Relaxed surfaces of SrBaZrTiN4 (P4mm)

Miller indices refer to the conventional cell with roughly a = 4.0 Å, c = 8.1 Å. A slab's termination, or an adsorbate's site, needn't be the most stable one. Unless it was free, the lattice is the bulk crystal's, which may come from another functional.

A (001) slab (2 Ba, 8 N, 2 Sr, 2 Ti and 2 Zr atoms), relaxed in r2SCAN with the first 5 atoms held:
16
Lattice="4.011 0 0 0 4.011 0 0 0 29.5665" pbc="T T F"
Ti 2.005 2.005 11.602
N 2.005 2.005 13.413
Sr 0 0 13.498
Ba 2.005 2.005 16.068
N 0 0 16.329
Ba 2.005 2.005 7.757
N 0 0 8.166
Zr 0 0 10.173
N 2.005 0 11.007
N 0 2.005 11.007
Zr 0 0 18.343
N 2.005 0 19.18
N 0 2.005 19.18
Ti 2.005 2.005 19.791
Sr 0 0 21.643
N 2.005 2.005 21.582

A (110) slab (4 Ba, 16 N, 4 Sr, 4 Ti and 4 Zr atoms), relaxed in r2SCAN:
32
Lattice="5.6724 0 0 0 8.1685 0 0 0 27.1448" pbc="T T F"
N 1.064 3.803 8.214
Ba 5.641 1.082 8.971
Zr 2.671 3.228 9.309
N 2.738 1.254 9.446
Ti 0.161 4.822 9.499
N 0.202 6.68 9.538
Sr 2.81 6.816 9.515
N 4.281 4.136 10.575
N 1.499 4.197 10.831
N 0.007 1.316 12.114
Zr 0.005 3.301 12.136
Sr 0.039 6.803 12.139
Ba 2.847 1.1 12.16
Ti 2.88 4.764 12.18
N 2.893 6.569 12.177
N 4.279 4.094 13.543
N 1.442 4.094 13.602
Ba 0.011 1.1 14.984
N 2.843 1.316 15.031
Zr 2.841 3.301 15.009
Ti 0.043 4.764 14.965
N 0.057 6.569 14.968
Sr 2.876 6.803 15.005
N 4.335 4.197 16.314
N 1.445 4.136 16.57
Ti 2.998 4.822 17.646
N 3.038 6.68 17.606
Sr 5.646 6.816 17.63
N 5.574 1.254 17.699
Zr 5.508 3.228 17.836
Ba 2.805 1.082 18.174
N 3.9 3.803 18.931

A (100) slab (3 Ba, 12 N, 3 Sr, 3 Ti and 3 Zr atoms), relaxed in r2SCAN with the first 8 atoms held:
24
Lattice="4.011 0 0 0 8.1685 0 0 0 25.8275" pbc="T T F"
N 0 1.315 11.911
Zr 0 3.322 11.911
N 2.005 4.166 11.911
Sr 0 6.653 11.911
Ba 2.005 1.055 13.916
N 0 4.166 13.916
Ti 2.005 4.757 13.916
N 2.005 6.568 13.916
Zr 0 3.197 7.886
N 2.005 4.085 7.863
N 0 1.256 8.138
Sr 0 6.822 8.131
N 0 4.051 9.838
Ti 2.005 4.694 9.803
N 2.005 6.538 9.787
Ba 2.005 1.118 9.914
N 2.005 4.174 15.914
Sr 0 6.732 15.897
Zr 0 3.365 16.002
N 0 1.324 16.155
N 2.005 6.689 17.492
Ti 2.005 4.932 17.754
Ba 2.005 1.027 17.943
N 0 4.29 17.912

A (114) slab (7 Ba, 28 N, 7 Sr, 7 Ti and 7 Zr atoms), relaxed in r2SCAN with the first 24 atoms held:
56
Lattice="5.6724 0 0 0 13.9795 0 0 0 28.6291" pbc="T T F"
N 0 1.536 12.374
Sr 2.836 1.586 12.443
Ti 2.836 12.156 12.561
Ba 2.836 5.389 12.872
N 1.418 10.66 12.911
N 4.254 10.66 12.911
N 0 5.542 13.083
Zr 2.836 9.016 13.054
N 2.836 13.214 14.031
Sr 0 13.264 14.1
Ti 0 9.854 14.219
Ba 0 3.088 14.529
N 1.418 8.358 14.568
N 4.254 8.358 14.568
N 2.836 3.24 14.74
Zr 0 6.714 14.712
N 0 10.913 15.689
Sr 2.836 10.962 15.757
Ti 2.836 7.552 15.876
Ba 2.836 0.786 16.186
N 1.418 6.057 16.225
N 4.254 6.057 16.225
N 0 0.938 16.397
Zr 2.836 4.413 16.369
Ba 0 12.135 7.957
N 2.836 12.248 8.286
Ti 2.836 2.507 9.378
Ba 2.836 9.792 9.379
N 1.429 1.342 9.696
N 4.243 1.342 9.696
N 0 10.185 9.731
Zr 2.836 13.559 9.766
N 2.836 3.702 10.737
Sr 0 3.505 10.845
Ti 0 0.451 10.906
Ba 0 7.599 11.12
N 1.407 12.957 11.249
N 4.266 12.957 11.249
N 2.836 7.929 11.397
Zr 0 11.298 11.413
N 2.836 8.589 17.323
Sr 0 8.517 17.403
Ti 0 5.25 17.512
N 1.404 3.78 17.857
N 4.269 3.78 17.857
Ba 0 12.621 17.874
Zr 0 2.105 18.039
N 2.836 12.8 18.144
N 0 6.32 18.971
Sr 2.836 6.377 19.027
Ti 2.836 3.032 19.184
N 1.469 1.446 19.415
N 4.203 1.446 19.415
Zr 2.836 0.063 19.706
Sr 0 4.284 20.527
N 2.836 4.266 20.479
